Relaxed crystal structures

HfTaMn4 (P-6m2), relaxed in r2SCAN:
{"group": "P-6m2", "cell": {"a": 5.065, "c": 8.105}, "sites": [["Hf", "2g", 0, 0, 0.1862], ["Ta", "2h", "1/3", "2/3", 0.3251], ["Mn", "2i", "2/3", "1/3", 0.2508], ["Mn", "3j", 0.4948, 0.5052, 0], ["Mn", "3k", 0.8369, 0.1631, 0.5]]}

TaWSi4 (P6422), relaxed in r2SCAN:
{"group": "P6_422", "cell": {"a": 4.695, "c": 13.056}, "sites": [["Ta", "3c", 0.5, 0, 0], ["W", "3d", 0.5, 0, 0.5], ["Si", "6i", 0.1615, 0.323, 0], ["Si", "6j", 0.1598, 0.3196, 0.5]]}

TiTaMo4 (P4/mmm), relaxed in r2SCAN:
{"group": "P4/mmm", "cell": {"a": 3.159, "c": 9.621}, "sites": [["Ta", "1a", 0, 0, 0], ["Ti", "1d", 0.5, 0.5, 0.5], ["Mo", "2h", 0.5, 0.5, 0.1736], ["Mo", "2g", 0, 0, 0.3289]]}

TaMo4Ga (Cmmm), relaxed in r2SCAN:
{"group": "Cmmm", "cell": {"a": 4.489, "b": 9.44, "c": 4.487}, "sites": [["Ga", "2a", 0, 0, 0], ["Ta", "2c", 0.5, 0, 0.5], ["Mo", "4i", 0, 0.3241, 0], ["Mo", "4j", 0, 0.1724, 0.5]]}

TaVMo4 (Cmmm), relaxed in r2SCAN:
{"group": "Cmmm", "cell": {"a": 4.446, "b": 9.464, "c": 4.442}, "sites": [["V", "2a", 0, 0, 0], ["Ta", "2c", 0.5, 0, 0.5], ["Mo", "4i", 0, 0.3311, 0], ["Mo", "4j", 0, 0.1682, 0.5]]}

TiTaMo4 (P4/mmm), relaxed in revTPSS:
{"group": "P4/mmm", "cell": {"a": 3.145, "c": 9.562}, "sites": [["Ta", "1a", 0, 0, 0], ["Ti", "1d", 0.5, 0.5, 0.5], ["Mo", "2h", 0.5, 0.5, 0.173], ["Mo", "2g", 0, 0, 0.3299]]}

ScTaFe4 (P-6m2), relaxed in r2SCAN:
{"group": "P-6m2", "cell": {"a": 4.923, "c": 7.988}, "sites": [["Sc", "2g", 0, 0, 0.1881], ["Ta", "2h", "1/3", "2/3", 0.3133], ["Fe", "2i", "2/3", "1/3", 0.25], ["Fe", "3j", 0.4984, 0.5016, 0], ["Fe", "3k", 0.8352, 0.1648, 0.5]]}

TaMo4Si (P42/mmc), relaxed in r2SCAN:
{"group": "P4_2/mmc", "cell": {"a": 4.965, "c": 15.028}, "sites": [["Mo", "2c", 0, 0.5, 0], ["Si", "4i", 0, 0.5, 0.332], ["Mo", "2e", 0, 0, 0.25], ["Ta", "4g", 0, 0, 0.0867], ["Mo", "4k", 0.2471, 0.5, 0.5], ["Mo", "8p", 0.5, 0.2535, 0.3321]]}

Mo5Si (P42/mmc), no spin, relaxed in r2SCAN:
{"group": "P4_2/mmc", "cell": {"a": 4.937, "c": 14.809}, "sites": [["Mo", "2c", 0, 0.5, 0], ["Si", "4i", 0, 0.5, 0.3338], ["Mo", "2e", 0, 0, 0.25], ["Mo", "4g", 0, 0, 0.0847], ["Mo", "4k", 0.2469, 0.5, 0.5], ["Mo", "8p", 0.5, 0.2526, 0.3317]]}

TiTaMo4 (Cmmm), relaxed in r2SCAN:
{"group": "Cmmm", "cell": {"a": 4.467, "b": 9.619, "c": 4.468}, "sites": [["Ti", "2a", 0, 0, 0], ["Ta", "2c", 0.5, 0, 0.5], ["Mo", "4i", 0, 0.3269, 0], ["Mo", "4j", 0, 0.1715, 0.5]]}
